Relaxed crystal structures

Ti2H3 (Pn-3m), relaxed in r2SCAN:
{"group": "Pn-3m", "origin": 1, "cell": {"a": 4.361}, "sites": [["Ti", "4b", 0.25, 0.25, 0.25], ["H", "6d", 0, 0.5, 0.5]]}

Ti4H3 (P-43m), relaxed in r2SCAN:
{"group": "P-43m", "cell": {"a": 4.276}, "sites": [["Ti", "4e", 0.2617, 0.2617, 0.2617], ["H", "3d", 0.5, 0, 0]]}

Ti2NH (I41/amd), relaxed in r2SCAN:
{"group": "I4_1/amd", "origin": 1, "cell": {"a": 4.198, "c": 8.538}, "sites": [["N", "4a", 0, 0, 0], ["H", "4b", 0, 0, 0.5], ["Ti", "8e", 0, 0, 0.2369]]}

Ti3NbH6 (R-3m), relaxed in PBE:
{"group": "R-3m", "cell": {"a": 6.324, "c": 7.439}, "sites": [["Nb", "3a", 0, 0, 0], ["Ti", "9e", 0.5, 0, 0], ["H", "18h", 0.8359, 0.1641, 0.413]]}

TiH (Fm-3m), relaxed in PBE:
{"group": "Fm-3m", "cell": {"a": 8.631}, "sites": [["Ti", "4a", 0, 0, 0], ["Ti", "4b", 0.5, 0.5, 0.5], ["Ti", "24d", 0, 0.25, 0.25], ["H", "32f", 0.1259, 0.1259, 0.1259]]}

Ti4H5 (R-3m), relaxed in r2SCAN:
{"group": "R-3m", "cell": {"a": 6.098, "c": 15.171}, "sites": [["Ti", "3a", 0, 0, 0], ["Ti", "3b", 0, 0, 0.5], ["Ti", "9e", 0.5, 0, 0], ["Ti", "9d", 0.5, 0, 0.5], ["H", "6c", 0, 0, 0.1254], ["H", "6c", 0, 0, 0.3767], ["H", "18h", 0.8323, 0.1677, 0.0433]]}

Ti4H5 (I41/amd), relaxed in r2SCAN:
{"group": "I4_1/amd", "origin": 2, "cell": {"a": 5.944, "c": 9.16}, "sites": [["Ti", "8c", 0, 0, 0], ["Ti", "8d", 0, 0, 0.5], ["H", "4a", 0, 0.75, 0.125], ["H", "16g", 0.2517, 0.5017, 0.875]]}

Ti4H3 (P-4m2), relaxed in r2SCAN:
{"group": "P-4m2", "cell": {"a": 2.963, "c": 8.843}, "sites": [["Ti", "2g", 0, 0.5, 0.1285], ["Ti", "2g", 0, 0.5, 0.6113], ["H", "1a", 0, 0, 0], ["H", "2e", 0, 0, 0.2531]]}

Ti4H3 (I41/amd), relaxed in r2SCAN:
{"group": "I4_1/amd", "origin": 2, "cell": {"a": 5.904, "c": 8.886}, "sites": [["Ti", "8c", 0, 0, 0], ["Ti", "8d", 0, 0, 0.5], ["H", "4a", 0, 0.75, 0.125], ["H", "8e", 0, 0.25, 0.125]]}

Ti4H3 (Pm-3m), relaxed in PBE:
{"group": "Pm-3m", "cell": {"a": 4.176}, "sites": [["Ti", "1a", 0, 0, 0], ["Ti", "3c", 0, 0.5, 0.5], ["H", "3d", 0.5, 0, 0]]}

Ti4NH3 (Pm-3m), relaxed in PBE:
{"group": "Pm-3m", "cell": {"a": 4.199}, "sites": [["Ti", "1a", 0, 0, 0], ["Ti", "3c", 0, 0.5, 0.5], ["H", "3d", 0.5, 0, 0], ["N", "1b", 0.5, 0.5, 0.5]]}

Ti4NH3 (Cmmm), relaxed in r2SCAN:
{"group": "Cmmm", "cell": {"a": 8.648, "b": 5.824, "c": 2.93}, "sites": [["N", "2a", 0, 0, 0], ["H", "2b", 0.5, 0, 0], ["H", "4f", 0.25, 0.25, 0.5], ["Ti", "4g", 0.2472, 0, 0], ["Ti", "4j", 0, 0.2441, 0.5]]}

Ti4H3 (P42/mmc), relaxed in r2SCAN:
{"group": "P4_2/mmc", "cell": {"a": 5.941, "c": 4.397}, "sites": [["Ti", "4j", 0.2331, 0, 0], ["Ti", "4m", 0.2452, 0.5, 0], ["H", "2f", 0.5, 0.5, 0.25], ["H", "4i", 0, 0.5, 0.2578]]}
